Relaxed point defects in CoTaSn2S8 (Pm)

Each is one defect in a periodic cell, named by the atoms that it adds and removes. Nearby atoms may have rearranged, and its site needn't be the most stable one. Unless it was free, the lattice is the bulk crystal's, which may come from another functional.

One S vacancy (Co6S47Sn12Ta6, net moment 2 μB), relaxed in r2SCAN+rVV10:
71
Lattice="-0.0807 0 -11.7507 0.0404 10.526 5.8754 12.137 21.0521 11.7496" pbc="T T T"
S 0.377 3.5 -7.873
S 2.937 5.235 -7.932
Co 2.258 6.958 -6.51
Ta 4.706 8.778 -6.501
S 1.389 5.23 -5.257
S 1.419 8.686 -5.246
S 3.921 10.504 -4.929
S 3.042 5.394 -2.131
S 2.977 8.8 -2.057
S 2.972 12.28 -2.071
S 0.413 7.018 -1.987
S 0.418 10.534 -1.998
S 0.438 3.486 -1.85
S 5.949 10.529 -1.934
S 5.949 14.031 -1.934
S 5.965 17.529 -1.925
Co 2.298 7.077 -0.635
Ta 4.752 8.771 -0.608
Co 2.29 10.543 -0.628
Ta 4.753 12.28 -0.628
Co 2.29 14.018 -0.628
Ta 4.752 15.79 -0.608
Sn 8.115 17.53 -0.457
S 1.459 5.349 0.629
S 1.429 8.805 0.618
S 1.433 12.28 0.626
S 4.027 7.029 0.892
S 4.02 10.535 0.895
S 6.94 12.28 0.884
S 4.02 14.026 0.895
S 6.947 15.769 0.899
S 4.027 17.532 0.892
S 6.935 19.275 0.911
S 10.276 21.084 0.956
S 3.082 8.641 3.745
S 0.453 7.017 3.888
S 2.965 12.28 3.931
S 9.18 19.301 3.862
S 9.176 22.806 3.864
S 9.18 26.312 3.862
S 0.478 10.548 4.025
S 5.961 10.547 3.981
S 5.961 14.014 3.981
S 6.005 17.558 3.95
Co 2.424 10.341 5.21
Co 2.424 14.22 5.21
Ta 4.787 15.782 5.25
Sn 11.336 22.806 5.269
Sn 11.334 26.306 5.261
Sn 11.335 29.791 5.326
Ta 4.72 12.28 5.373
Sn 8.155 17.557 5.418
Sn 8.169 21.056 5.414
Sn 8.169 24.557 5.414
S 6.975 12.28 6.797
S 4.002 14.057 6.822
S 6.975 15.811 6.787
S 6.988 19.317 6.774
S 10.302 21.055 6.816
S 10.302 24.558 6.816
S 10.285 28.047 6.838
S 9.147 22.806 9.712
S 9.226 19.31 9.774
S 9.226 26.303 9.774
Sn 11.213 22.806 11.059
Sn 11.374 29.833 11.137
Sn 11.376 26.348 11.201
Sn 8.161 21.031 11.316
Sn 8.161 24.582 11.316
S 10.356 24.528 12.707
S 10.326 28.092 12.713
